Relaxed structures from a DFT study of Ti(NMe2)4 adsorbed on Ru(0001), with a full layer of H in fcc hollows

They can include metastable forms and reference structures, such as a clean host or a free molecule. Learned potentials proposed many of the starting structures, and made any amorphous part.

A slab (C8H40N4Ru64Ti), relaxed in vdW-DF2 with the first 32 atoms held:
117
Lattice="11.1785 0 0 -5.5893 9.6809 0 0 0 32.1222" pbc="T T F"
Ru 0 1.613 5.181
Ru 2.795 1.613 5.181
Ru 5.589 1.613 5.181
Ru 8.384 1.613 5.181
Ru -1.398 4.034 5.181
Ru 1.398 4.034 5.181
Ru 4.191 4.034 5.181
Ru 6.987 4.034 5.181
Ru -2.795 6.455 5.181
Ru 0 6.455 5.181
Ru 2.795 6.455 5.181
Ru 5.589 6.455 5.181
Ru -4.191 8.874 5.181
Ru -1.398 8.874 5.181
Ru 1.398 8.874 5.181
Ru 4.191 8.874 5.181
Ru 1.398 0.807 7.384
Ru 4.191 0.807 7.384
Ru 6.987 0.807 7.384
Ru 9.782 0.807 7.384
Ru 0 3.227 7.384
Ru 2.795 3.227 7.384
Ru 5.589 3.227 7.384
Ru 8.384 3.227 7.384
Ru -1.398 5.647 7.384
Ru 1.398 5.647 7.384
Ru 4.191 5.647 7.384
Ru 6.987 5.647 7.384
Ru -2.795 8.068 7.384
Ru 0 8.068 7.384
Ru 2.795 8.068 7.384
Ru 5.589 8.068 7.384
Ru 0.003 1.612 9.57
Ru 2.802 1.612 9.557
Ru 5.595 1.608 9.567
Ru 8.39 1.609 9.572
Ru -1.39 4.032 9.571
Ru 1.401 4.033 9.566
Ru 4.198 4.031 9.563
Ru 6.991 4.032 9.572
Ru 5.596 6.45 9.564
Ru -2.787 6.452 9.572
Ru 0.007 6.45 9.567
Ru 2.799 6.452 9.569
Ru -4.188 8.869 9.559
Ru -1.389 8.87 9.562
Ru 1.404 8.87 9.566
Ru 4.195 8.872 9.568
Ru 1.436 0.786 11.71
Ru 4.169 0.786 11.719
Ru 7 0.802 11.749
Ru 5.6 3.229 11.741
Ru 4.203 5.644 11.742
Ru -2.789 8.098 11.719
Ru 5.616 8.07 11.749
Ru 9.782 0.81 11.751
Ru -0.004 3.225 11.751
Ru 2.805 3.2 11.751
Ru 8.393 3.225 11.752
Ru -1.39 5.639 11.755
Ru 1.4 5.648 11.75
Ru 6.994 5.642 11.753
Ru -0.009 8.074 11.754
Ru 2.798 8.065 11.754
H -1.381 2.413 12.795
H 1.417 2.4 12.765
H 4.179 2.392 12.775
H 6.992 2.414 12.766
H -2.789 4.845 12.786
H 0.016 4.837 12.787
H 2.802 4.824 12.752
H 5.597 4.834 12.778
H -4.179 7.279 12.778
H -1.399 7.278 12.769
H 1.401 7.257 12.78
H 4.204 7.262 12.764
H -5.555 9.672 12.752
H -0.027 9.678 12.774
H 2.803 9.671 12.79
H 2.611 1.338 14.419
H 5.424 2.63 14.829
H 4.136 5.709 14.774
H -3.009 8.66 14.846
H 1.699 5.122 14.886
H 0.535 0.229 14.973
H 6.462 1.277 15.271
H -1.451 9.402 15.252
N 2.473 1.049 15.403
H 0.539 1.952 15.367
C -2.505 9.354 15.522
C 0.98 0.988 15.619
C 6.062 2.235 15.625
H 6.898 2.935 15.756
C 4.244 5.366 15.808
C 1.857 4.822 15.927
H 5.252 4.971 15.938
N 3.24 4.337 16.13
H 1.128 4.039 16.163
H 4.119 6.233 16.471
H 1.65 5.685 16.575
H -2.613 9.003 16.55
H 0.782 0.749 16.665
Ti 3.459 2.543 16.725
N 5.3 2.067 16.884
H 6.508 0.535 17.721
C 6.114 1.529 17.976
H 6.973 2.183 18.177
N 2.575 2.338 18.431
H 3.31 0.348 18.556
H 1.71 4.249 18.672
H 5.526 1.45 18.891
C 2.673 1.038 19.115
H 1.684 0.569 19.224
C 1.745 3.288 19.181
H 0.716 2.915 19.294
H 3.103 1.149 20.12
H 2.15 3.449 20.19
